Relaxed structures from a DFT study of a vacancy of Hf next to a vacancy of O in HfO2 (Pca21)

They can include metastable forms and reference structures, such as a clean host or a free molecule. Learned potentials proposed many of the starting structures, and made any amorphous part.

A periodic cell (Hf47O95, charge -2), relaxed in HSE06:
142
Lattice="-5.245 -10.0681 5.0615 -5.245 5.0341 -10.1229 5.245 -5.0341 -10.1229" pbc="T T T"
Hf -0.191 -1.158 -17.704
O -1.424 -4.855 -16.446
O -1.345 0.253 -16.436
O -0.709 -2.142 -15.904
O -3.29 -2.93 -15.824
Hf -2.464 -6.211 -15.184
Hf 0.109 -3.81 -15.166
Hf -2.507 -1.117 -15.176
O -3.842 -5.254 -13.909
O -1.232 -4.86 -13.924
O -1.202 0.178 -13.924
O -3.777 -0.298 -13.804
O -4.529 -7.912 -13.362
O -1.91 -7.229 -13.384
O 0.71 -2.837 -13.372
O -4.557 -2.883 -13.339
O -1.878 -2.213 -13.346
Hf -2.817 -3.849 -12.653
Hf -2.86 1.155 -12.654
Hf -2.79 -8.907 -12.639
Hf -5.43 -6.225 -12.642
Hf -0.195 -6.218 -12.647
Hf 2.45 -3.827 -12.636
Hf -0.189 -1.157 -12.642
O -3.999 -10.288 -11.378
O -1.384 -9.902 -11.383
O -4.045 -5.217 -11.385
O 1.206 -5.219 -11.407
O -1.414 -4.855 -11.407
O 3.816 -4.831 -11.373
O -1.408 0.194 -11.381
O -4.033 -0.215 -11.317
O -3.319 -7.907 -10.851
O -0.706 -7.224 -10.873
O 1.912 -2.845 -10.865
O -5.921 -7.189 -10.815
O -3.308 -2.877 -10.808
O -5.958 -2.17 -10.845
O -0.701 -2.141 -10.812
O -3.253 2.111 -10.667
Hf -2.443 -11.241 -10.112
Hf -5.07 -8.903 -10.115
Hf 0.206 -8.874 -10.105
Hf -2.451 -6.212 -10.116
Hf 2.77 -6.191 -10.089
Hf 0.161 -3.866 -10.14
Hf -5.091 -3.849 -10.128
Hf -2.463 -1.168 -10.112
Hf -5.056 1.2 -10.112
O -3.814 -10.242 -8.859
O -1.188 -9.899 -8.871
O -3.85 -5.241 -8.866
O 1.37 -5.175 -8.898
O 4.027 -4.859 -8.851
O -1.225 -4.832 -8.903
O -1.201 0.24 -8.858
O -6.468 -4.817 -8.844
O -3.817 -0.196 -8.8
O -6.443 0.19 -8.848
O -1.898 -7.233 -8.365
O 0.695 -2.829 -8.362
O -1.909 -12.223 -8.302
O -4.544 -7.897 -8.294
O 0.709 -7.888 -8.299
O -7.17 -7.218 -8.324
O 3.319 -7.203 -8.282
O -4.541 -2.85 -8.32
O -7.172 -2.168 -8.294
O -1.862 -2.165 -8.272
O -4.532 2.149 -8.228
Hf -0.095 -1.096 -7.747
Hf -0.155 -11.234 -7.59
Hf -2.778 -8.871 -7.586
Hf 2.44 -8.874 -7.559
Hf -5.432 -6.198 -7.605
Hf -8.044 -3.875 -7.59
Hf -2.778 -3.878 -7.617
Hf -5.419 -1.171 -7.589
Hf -0.154 -6.142 -7.524
Hf 2.374 -3.851 -7.495
Hf -2.803 1.169 -7.549
O -1.523 -4.968 -6.452
O 1.403 -5.413 -6.431
O 1.206 -10.269 -6.318
O -4.027 -10.243 -6.333
O -1.401 -9.889 -6.334
O -9.275 -5.224 -6.304
O -4.086 -5.17 -6.343
O -6.678 -4.843 -6.321
O -4.087 -0.164 -6.284
O -1.409 -0.165 -6.301
O 1.884 -2.73 -5.91
O -0.696 -12.253 -5.797
O -3.325 -7.872 -5.798
O -5.943 -7.172 -5.776
O -0.691 -7.225 -5.773
O -8.574 -2.866 -5.781
O -3.218 -2.851 -5.788
O -5.931 -2.171 -5.78
O -3.292 2.118 -5.724
Hf -2.421 -11.258 -5.062
Hf -5.057 -8.85 -5.106
Hf -2.411 -6.147 -5.056
Hf -5.086 -3.87 -5.065
Hf 0.154 -13.941 -5.038
Hf 0.176 -8.883 -5.03
Hf -7.705 -6.217 -5.036
Hf -2.631 -1.139 -4.936
O -3.827 -10.239 -3.824
O -1.215 -9.898 -3.795
O -9.087 -5.231 -3.78
O -3.9 -5.237 -3.81
O -6.464 -4.839 -3.793
O -3.905 -0.147 -3.763
O -1.277 0.217 -3.809
O -1.354 -4.892 -3.747
O -1.89 -12.264 -3.29
O -4.54 -7.903 -3.257
O -1.891 -7.255 -3.265
O -4.488 -2.817 -3.313
O -1.902 -2.156 -3.28
O -7.17 -7.195 -3.2
O 0.704 -2.872 -2.826
Hf -0.161 -6.114 -2.598
Hf -2.752 -3.902 -2.576
Hf -2.774 -8.867 -2.517
Hf -5.41 -6.216 -2.531
Hf -0.184 -1.202 -2.477
O -4.098 -10.236 -1.288
O -1.435 -9.897 -1.266
O -4.008 -5.232 -1.269
O -1.382 -4.812 -1.24
O -5.975 -7.29 -0.753
O -3.329 -7.901 -0.699
O -3.315 -2.854 -0.723
O -0.7 -2.115 -0.608
Hf -2.478 -11.296 -0.002
Hf -5.077 -8.921 0.031
Hf -2.421 -6.203 0.002
O -3.87 -10.289 1.267
O -3.821 -5.221 1.273
O -4.544 -7.91 1.806

A periodic cell (Hf47O95, charge -3, net moment 1 μB), relaxed in HSE06:
142
Lattice="-5.245 -10.0681 5.0615 -5.245 5.0341 -10.1229 5.245 -5.0341 -10.1229" pbc="T T T"
Hf -0.191 -1.16 -17.701
O -1.413 -4.856 -16.453
O -1.345 0.249 -16.437
O -0.709 -2.154 -15.902
O -3.288 -2.938 -15.822
Hf -2.457 -6.21 -15.185
Hf 0.145 -3.831 -15.181
Hf -2.501 -1.124 -15.182
O -3.831 -5.254 -13.906
O -1.213 -4.862 -13.932
O -1.198 0.173 -13.928
O -3.775 -0.304 -13.814
O -4.53 -7.911 -13.363
O -1.91 -7.221 -13.383
O 0.714 -2.854 -13.379
O -4.554 -2.888 -13.337
O -1.881 -2.212 -13.345
Hf -0.171 -6.217 -12.663
Hf 2.455 -3.855 -12.659
Hf -2.857 1.145 -12.659
Hf -2.789 -8.901 -12.645
Hf -5.425 -6.229 -12.637
Hf -2.809 -3.85 -12.65
Hf -0.184 -1.169 -12.648
O -4.002 -10.273 -11.381
O -1.385 -9.877 -11.383
O -4.038 -5.218 -11.382
O 1.215 -5.222 -11.418
O -1.406 -4.856 -11.411
O 3.823 -4.832 -11.38
O -1.403 0.188 -11.389
O -4.028 -0.221 -11.331
O -3.315 -7.9 -10.85
O -0.694 -7.21 -10.865
O 1.915 -2.854 -10.87
O -5.907 -7.181 -10.806
O -3.308 -2.881 -10.807
O -5.952 -2.167 -10.837
O -0.71 -2.157 -10.828
O -3.244 2.1 -10.656
Hf -2.439 -11.237 -10.116
Hf -5.069 -8.899 -10.116
Hf 0.202 -8.871 -10.105
Hf -2.443 -6.206 -10.115
Hf 2.776 -6.192 -10.095
Hf 0.169 -3.865 -10.142
Hf -5.086 -3.849 -10.121
Hf -2.458 -1.162 -10.117
Hf -5.06 1.2 -10.128
O -3.816 -10.245 -8.855
O -1.193 -9.892 -8.861
O -3.844 -5.241 -8.857
O 1.367 -5.188 -8.905
O 4.028 -4.861 -8.853
O -1.226 -4.824 -8.897
O -6.451 0.195 -8.853
O -1.212 0.211 -8.861
O -6.465 -4.823 -8.84
O -3.837 -0.196 -8.825
O -1.9 -7.238 -8.364
O 0.689 -2.836 -8.363
O -1.915 -12.229 -8.305
O -4.544 -7.9 -8.292
O 0.703 -7.895 -8.289
O -7.174 -7.22 -8.316
O 3.308 -7.196 -8.276
O -4.551 -2.859 -8.31
O -7.174 -2.167 -8.295
O -1.913 -2.152 -8.27
O -4.559 2.161 -8.251
Hf -0.164 -11.241 -7.588
Hf -2.78 -8.875 -7.578
Hf 2.44 -8.876 -7.562
Hf -5.433 -6.206 -7.596
Hf -8.047 -3.875 -7.59
Hf -2.779 -3.878 -7.59
Hf -5.417 -1.169 -7.596
Hf -0.163 -1.159 -7.629
Hf -2.804 1.179 -7.585
Hf -0.158 -6.147 -7.523
Hf 2.369 -3.853 -7.499
O 1.402 -5.422 -6.435
O -1.538 -5.001 -6.448
O -4.032 -10.257 -6.325
O 1.208 -10.275 -6.318
O -1.409 -9.897 -6.325
O -9.276 -5.232 -6.307
O -4.095 -5.181 -6.335
O -6.68 -4.849 -6.32
O -4.057 -0.176 -6.313
O -1.436 0.126 -6.332
O 1.932 -2.748 -5.902
O -0.695 -12.253 -5.79
O -3.328 -7.887 -5.789
O -5.939 -7.186 -5.765
O -0.689 -7.237 -5.77
O -8.571 -2.871 -5.773
O -3.262 -2.864 -5.767
O -5.938 -2.171 -5.782
O -3.311 2.158 -5.751
Hf -5.062 -8.882 -5.075
Hf -5.088 -3.866 -5.06
Hf 0.154 -13.945 -5.045
Hf -2.439 -11.262 -5.046
Hf 0.176 -8.892 -5.027
Hf -7.701 -6.219 -5.037
Hf -2.42 -6.166 -5.045
Hf -2.502 -1.155 -5.029
O -3.818 -10.242 -3.801
O -1.204 -9.908 -3.79
O -9.087 -5.229 -3.782
O -3.901 -5.245 -3.808
O -6.472 -4.837 -3.793
O -3.857 -0.175 -3.799
O -1.249 0.22 -3.806
O -1.358 -4.9 -3.747
O -1.887 -12.271 -3.282
O -1.89 -7.268 -3.262
O -4.52 -2.857 -3.273
O -1.93 -2.142 -3.252
O -4.548 -7.901 -3.24
O -7.166 -7.179 -3.193
O 0.7 -2.893 -2.804
Hf -0.162 -6.119 -2.602
Hf -2.752 -3.893 -2.578
Hf -2.785 -8.887 -2.516
Hf -5.406 -6.204 -2.524
Hf -0.186 -1.211 -2.501
O -4.081 -10.228 -1.267
O -1.428 -9.895 -1.263
O -4.003 -5.223 -1.267
O -1.38 -4.815 -1.244
O -3.325 -7.894 -0.7
O -5.944 -7.217 -0.71
O -3.311 -2.859 -0.705
O -0.701 -2.114 -0.612
Hf -2.483 -11.288 -0.001
Hf -5.085 -8.909 0.014
Hf -2.425 -6.201 0
O -3.862 -10.282 1.273
O -3.824 -5.222 1.273
O -4.544 -7.908 1.82

A periodic cell (Hf47O95, charge -2), relaxed in DD-r2SCAN (21.2% exact exchange):
142
Lattice="-5.2256 -10.0338 5.043 -5.2256 5.0169 -10.086 5.2256 -5.0169 -10.086" pbc="T T T"
Hf -0.191 -1.153 -17.643
O -1.411 -4.832 -16.391
O -1.334 0.256 -16.379
O -3.27 -2.928 -15.758
O -0.698 -2.128 -15.836
Hf -2.455 -6.188 -15.132
Hf 0.109 -3.801 -15.117
Hf -2.497 -1.114 -15.123
O -3.836 -5.242 -13.863
O -1.235 -4.838 -13.878
O -1.202 0.183 -13.876
O -3.768 -0.294 -13.765
O -4.519 -7.892 -13.303
O -1.91 -7.198 -13.327
O -4.546 -2.877 -13.283
O 0.701 -2.836 -13.315
O -1.878 -2.196 -13.285
Hf -2.779 -8.879 -12.595
Hf -5.41 -6.202 -12.598
Hf -0.194 -6.195 -12.605
Hf -2.807 -3.837 -12.611
Hf 2.441 -3.817 -12.594
Hf -0.184 -1.151 -12.6
Hf -2.846 1.146 -12.61
O 1.209 -5.208 -11.369
O -1.402 -4.832 -11.37
O -3.978 -10.259 -11.341
O -1.371 -9.862 -11.344
O -4.022 -5.206 -11.347
O 3.81 -4.811 -11.336
O -4.008 -0.225 -11.282
O -1.395 0.199 -11.344
O -3.302 -7.887 -10.803
O -5.895 -7.158 -10.764
O -0.698 -7.192 -10.826
O -3.29 -2.876 -10.758
O 1.911 -2.844 -10.817
O -5.931 -2.157 -10.797
O -0.691 -2.126 -10.762
O -3.228 2.093 -10.612
Hf -2.434 -11.203 -10.079
Hf -5.052 -8.874 -10.081
Hf 0.203 -8.847 -10.072
Hf -2.443 -6.187 -10.083
Hf 2.757 -6.168 -10.053
Hf 0.16 -3.854 -10.108
Hf -5.073 -3.838 -10.094
Hf -2.455 -1.163 -10.078
Hf -5.036 1.195 -10.085
O 1.355 -5.164 -8.868
O -1.23 -4.809 -8.876
O -3.807 -10.214 -8.83
O -1.191 -9.86 -8.841
O -3.845 -5.23 -8.836
O -6.454 -4.798 -8.817
O 4.001 -4.833 -8.819
O -3.812 -0.2 -8.775
O -6.428 0.197 -8.822
O -1.204 0.243 -8.827
O -1.909 -12.175 -8.262
O -4.535 -7.878 -8.253
O 0.7 -7.869 -8.262
O -7.156 -7.186 -8.281
O -1.897 -7.202 -8.328
O -4.532 -2.848 -8.28
O 0.688 -2.826 -8.325
O -7.153 -2.154 -8.255
O 3.298 -7.169 -8.24
O -1.863 -2.151 -8.234
O -4.522 2.135 -8.19
Hf -0.095 -1.095 -7.72
Hf -0.154 -11.196 -7.565
Hf -2.765 -8.844 -7.561
Hf -5.413 -6.176 -7.579
Hf -8.015 -3.865 -7.565
Hf -2.768 -3.866 -7.592
Hf -5.4 -1.164 -7.566
Hf 2.432 -8.847 -7.537
Hf -0.155 -6.12 -7.501
Hf 2.365 -3.841 -7.47
Hf -2.793 1.163 -7.527
O 1.401 -5.402 -6.412
O -1.511 -4.945 -6.431
O -4.003 -10.215 -6.313
O 1.21 -10.24 -6.3
O -1.388 -9.85 -6.314
O -9.232 -5.213 -6.283
O -4.064 -5.159 -6.322
O -6.646 -4.821 -6.302
O -4.063 -0.17 -6.267
O -1.394 -0.154 -6.277
O 1.881 -2.737 -5.871
O -0.688 -12.205 -5.766
O -3.307 -7.853 -5.769
O -8.538 -2.864 -5.751
O -3.205 -2.848 -5.758
O -5.904 -2.156 -5.751
O -0.685 -7.195 -5.745
O -5.914 -7.139 -5.744
O -3.273 2.102 -5.695
Hf -5.039 -8.822 -5.089
Hf -5.067 -3.859 -5.051
Hf 0.153 -13.896 -5.021
Hf -2.415 -11.217 -5.047
Hf 0.174 -8.854 -5.016
Hf -7.676 -6.194 -5.019
Hf -2.403 -6.123 -5.043
Hf -2.62 -1.134 -4.923
O -3.818 -10.207 -3.815
O -1.217 -9.857 -3.784
O -9.062 -5.218 -3.77
O -3.891 -5.224 -3.8
O -6.447 -4.817 -3.782
O -3.897 -0.153 -3.755
O -1.28 0.221 -3.796
O -1.351 -4.867 -3.742
O -1.892 -12.212 -3.266
O -4.478 -2.815 -3.291
O -1.901 -2.141 -3.258
O -4.529 -7.884 -3.235
O -7.149 -7.162 -3.177
O -1.892 -7.219 -3.242
O 0.68 -2.887 -2.772
Hf -0.16 -6.088 -2.595
Hf -2.742 -3.889 -2.57
Hf -2.762 -8.839 -2.512
Hf -5.389 -6.193 -2.524
Hf -0.183 -1.198 -2.465
O -4.072 -10.212 -1.286
O -1.421 -9.859 -1.264
O -3.986 -5.22 -1.268
O -1.37 -4.792 -1.242
O -3.312 -7.884 -0.686
O -5.945 -7.258 -0.74
O -3.296 -2.851 -0.712
O -0.691 -2.095 -0.584
Hf -2.471 -11.257 -0.006
Hf -5.061 -8.898 0.026
Hf -2.414 -6.181 -0.002
O -3.868 -10.268 1.262
O -3.815 -5.211 1.263
O -4.535 -7.894 1.808

A periodic cell (Hf47O95, charge -2), relaxed in r2SCAN:
142
Lattice="-5.2462 -10.0603 5.0588 -5.2462 5.0301 -10.1176 5.2462 -5.0301 -10.1176" pbc="T T T"
Hf -0.192 -1.156 -17.701
O -1.422 -4.844 -16.44
O -1.342 0.257 -16.43
O -0.7 -2.135 -15.886
O -3.282 -2.934 -15.806
Hf -2.465 -6.204 -15.181
Hf 0.109 -3.811 -15.166
Hf -2.506 -1.115 -15.174
O -3.847 -5.258 -13.903
O -1.235 -4.849 -13.919
O -1.205 0.185 -13.919
O -3.783 -0.296 -13.81
O -1.92 -7.217 -13.367
O 0.701 -2.843 -13.355
O -4.54 -7.913 -13.344
O -4.566 -2.884 -13.324
O -1.888 -2.202 -13.324
Hf -2.819 -3.847 -12.651
Hf -2.859 1.151 -12.654
Hf -2.791 -8.903 -12.637
Hf -5.432 -6.218 -12.639
Hf -0.196 -6.213 -12.645
Hf 2.45 -3.826 -12.635
Hf -0.187 -1.154 -12.642
O -3.997 -10.289 -11.374
O -1.38 -9.887 -11.378
O -4.042 -5.221 -11.38
O 1.209 -5.223 -11.403
O -1.412 -4.842 -11.402
O 3.82 -4.822 -11.369
O -1.406 0.202 -11.379
O -4.03 -0.224 -11.318
O -0.698 -7.211 -10.858
O -3.313 -7.907 -10.836
O -5.916 -7.178 -10.798
O -3.303 -2.881 -10.793
O 1.921 -2.851 -10.849
O -5.953 -2.164 -10.83
O -0.692 -2.131 -10.795
O -3.246 2.104 -10.652
Hf -2.443 -11.232 -10.112
Hf -5.071 -8.898 -10.115
Hf 0.205 -8.869 -10.105
Hf -2.452 -6.204 -10.116
Hf 2.769 -6.184 -10.088
Hf 0.161 -3.864 -10.141
Hf -5.093 -3.849 -10.126
Hf -2.464 -1.165 -10.113
Hf -5.057 1.197 -10.116
O -3.818 -10.242 -8.855
O -1.192 -9.885 -8.867
O -3.853 -5.245 -8.861
O 1.366 -5.178 -8.894
O -1.229 -4.821 -8.9
O -1.207 0.249 -8.856
O -6.474 -4.809 -8.841
O 4.022 -4.845 -8.846
O -3.822 -0.202 -8.801
O -6.449 0.198 -8.847
O -1.906 -7.222 -8.352
O -1.919 -12.207 -8.286
O -4.554 -7.898 -8.279
O 0.7 -7.888 -8.286
O -7.182 -7.206 -8.307
O 3.311 -7.19 -8.266
O -4.551 -2.856 -8.305
O 0.687 -2.834 -8.345
O -7.183 -2.161 -8.28
O -1.873 -2.156 -8.263
O -4.54 2.142 -8.216
Hf -0.099 -1.094 -7.748
Hf -0.154 -11.225 -7.591
Hf -2.777 -8.867 -7.587
Hf 2.44 -8.87 -7.562
Hf -5.433 -6.192 -7.605
Hf -8.047 -3.875 -7.591
Hf -2.777 -3.874 -7.618
Hf -5.421 -1.169 -7.592
Hf -2.804 1.166 -7.551
Hf -0.155 -6.135 -7.526
Hf 2.373 -3.85 -7.495
O 1.402 -5.418 -6.429
O -1.517 -4.955 -6.448
O 1.209 -10.268 -6.317
O -4.024 -10.244 -6.331
O -1.398 -9.874 -6.331
O -9.274 -5.228 -6.301
O -4.082 -5.175 -6.339
O -6.676 -4.832 -6.319
O -4.085 -0.172 -6.285
O -1.404 -0.154 -6.299
O 1.895 -2.754 -5.883
O -0.688 -12.237 -5.784
O -3.318 -7.872 -5.786
O -5.936 -7.159 -5.762
O -0.685 -7.212 -5.76
O -8.57 -2.871 -5.768
O -3.214 -2.855 -5.775
O -5.926 -2.163 -5.768
O -3.284 2.108 -5.712
Hf -2.423 -11.247 -5.065
Hf -5.057 -8.844 -5.108
Hf -2.412 -6.139 -5.06
Hf -5.087 -3.869 -5.067
Hf 0.154 -13.932 -5.039
Hf 0.176 -8.877 -5.033
Hf -7.706 -6.21 -5.038
Hf -2.629 -1.136 -4.94
O -3.829 -10.236 -3.825
O -1.218 -9.881 -3.794
O -9.093 -5.234 -3.779
O -3.901 -5.241 -3.809
O -1.35 -4.876 -3.755
O -6.468 -4.828 -3.793
O -3.908 -0.155 -3.764
O -1.28 0.223 -3.807
O -1.902 -12.246 -3.276
O -1.901 -7.239 -3.251
O -4.499 -2.824 -3.298
O -1.91 -2.15 -3.269
O -4.549 -7.904 -3.245
O -7.179 -7.182 -3.187
O 0.688 -2.885 -2.803
Hf -0.162 -6.105 -2.605
Hf -2.753 -3.902 -2.58
Hf -2.774 -8.863 -2.521
Hf -5.411 -6.21 -2.534
Hf -0.185 -1.199 -2.477
O -4.094 -10.247 -1.286
O -1.433 -9.884 -1.265
O -4.006 -5.237 -1.269
O -1.379 -4.804 -1.244
O -3.323 -7.906 -0.688
O -5.967 -7.278 -0.742
O -3.307 -2.859 -0.713
O -0.693 -2.105 -0.592
Hf -2.481 -11.29 -0.006
Hf -5.079 -8.921 0.024
Hf -2.423 -6.199 -0.004
O -3.877 -10.294 1.268
O -3.825 -5.226 1.27
O -4.555 -7.913 1.814

A periodic cell (Hf47O95, charge -3, net moment 1 μB), relaxed in r2SCAN:
142
Lattice="-5.2462 -10.0603 5.0588 -5.2462 5.0301 -10.1176 5.2462 -5.0301 -10.1176" pbc="T T T"
Hf -0.193 -1.157 -17.698
O -1.412 -4.845 -16.448
O -1.345 0.255 -16.432
O -0.702 -2.145 -15.885
O -3.282 -2.94 -15.806
Hf -2.46 -6.202 -15.184
Hf 0.144 -3.83 -15.182
Hf -2.502 -1.121 -15.181
O -3.838 -5.256 -13.901
O -1.219 -4.848 -13.928
O -1.203 0.18 -13.924
O -3.783 -0.3 -13.82
O -1.92 -7.208 -13.367
O 0.704 -2.857 -13.365
O -4.542 -7.91 -13.346
O -4.564 -2.887 -13.324
O -1.892 -2.2 -13.326
Hf -0.173 -6.209 -12.663
Hf 2.454 -3.853 -12.659
Hf -2.857 1.142 -12.66
Hf -2.792 -8.895 -12.643
Hf -5.429 -6.22 -12.635
Hf -2.812 -3.847 -12.65
Hf -0.184 -1.165 -12.648
O -4.002 -10.272 -11.377
O -1.384 -9.861 -11.379
O -4.037 -5.22 -11.378
O 1.217 -5.225 -11.415
O -1.405 -4.843 -11.408
O 3.827 -4.821 -11.377
O -1.402 0.198 -11.388
O -4.026 -0.229 -11.332
O -0.689 -7.196 -10.852
O 1.922 -2.858 -10.856
O -3.311 -7.898 -10.837
O -5.906 -7.17 -10.791
O -3.304 -2.884 -10.792
O -5.948 -2.159 -10.823
O -0.703 -2.147 -10.813
O -3.239 2.094 -10.642
Hf -2.441 -11.226 -10.117
Hf -5.072 -8.893 -10.117
Hf 0.199 -8.865 -10.105
Hf -2.446 -6.198 -10.117
Hf 2.773 -6.184 -10.094
Hf 0.167 -3.862 -10.144
Hf -5.09 -3.848 -10.121
Hf -2.46 -1.159 -10.12
Hf -5.062 1.199 -10.132
O -3.821 -10.243 -8.852
O -1.198 -9.876 -8.858
O -3.85 -5.244 -8.854
O 1.36 -5.19 -8.902
O -1.231 -4.81 -8.896
O -6.458 0.205 -8.853
O -1.219 0.22 -8.861
O -6.472 -4.813 -8.838
O 4.021 -4.845 -8.85
O -3.844 -0.202 -8.827
O -1.91 -7.224 -8.353
O 0.68 -2.839 -8.35
O -1.924 -12.213 -8.292
O -4.555 -7.9 -8.278
O 0.693 -7.894 -8.277
O -7.188 -7.207 -8.301
O 3.298 -7.182 -8.262
O -4.562 -2.864 -8.296
O -7.186 -2.158 -8.283
O -1.923 -2.142 -8.258
O -4.568 2.154 -8.24
Hf -0.165 -11.23 -7.59
Hf -2.781 -8.869 -7.58
Hf 2.439 -8.87 -7.566
Hf -5.436 -6.199 -7.597
Hf -8.051 -3.874 -7.591
Hf -2.781 -3.875 -7.593
Hf -5.42 -1.165 -7.6
Hf -0.166 -1.154 -7.633
Hf -2.807 1.176 -7.589
Hf -0.16 -6.138 -7.526
Hf 2.367 -3.851 -7.5
O 1.399 -5.423 -6.433
O -1.534 -4.985 -6.445
O -4.031 -10.256 -6.323
O 1.21 -10.272 -6.318
O -1.408 -9.88 -6.323
O -9.276 -5.235 -6.304
O -4.093 -5.185 -6.332
O -6.679 -4.837 -6.318
O -4.056 -0.182 -6.314
O -1.433 0.132 -6.33
O 1.936 -2.765 -5.88
O -0.69 -12.236 -5.777
O -3.322 -7.885 -5.778
O -5.935 -7.174 -5.753
O -0.685 -7.223 -5.758
O -8.567 -2.874 -5.761
O -3.257 -2.868 -5.756
O -5.933 -2.162 -5.77
O -3.305 2.149 -5.74
Hf -5.064 -8.875 -5.079
Hf -2.424 -6.156 -5.05
Hf -5.09 -3.864 -5.064
Hf 0.152 -13.935 -5.047
Hf -2.442 -11.25 -5.049
Hf 0.175 -8.885 -5.032
Hf -7.704 -6.212 -5.039
Hf -2.504 -1.152 -5.032
O -3.823 -10.239 -3.801
O -1.209 -9.889 -3.789
O -9.094 -5.231 -3.782
O -3.904 -5.247 -3.808
O -1.355 -4.882 -3.757
O -6.477 -4.825 -3.793
O -3.863 -0.182 -3.801
O -1.254 0.227 -3.806
O -1.899 -12.252 -3.269
O -4.53 -2.86 -3.263
O -4.559 -7.901 -3.23
O -7.176 -7.166 -3.182
O -1.902 -7.25 -3.248
O -1.938 -2.134 -3.24
O 0.684 -2.904 -2.782
Hf -0.164 -6.109 -2.61
Hf -2.755 -3.89 -2.583
Hf -2.786 -8.881 -2.52
Hf -5.408 -6.197 -2.528
Hf -0.189 -1.207 -2.502
O -4.079 -10.233 -1.266
O -1.428 -9.88 -1.263
O -4.003 -5.225 -1.269
O -1.379 -4.805 -1.25
O -3.321 -7.895 -0.689
O -5.939 -7.206 -0.701
O -3.305 -2.862 -0.696
O -0.697 -2.102 -0.597
Hf -2.487 -11.279 -0.005
Hf -5.088 -8.906 0.008
Hf -2.427 -6.194 -0.007
O -3.87 -10.285 1.273
O -3.83 -5.226 1.27
O -4.555 -7.909 1.828
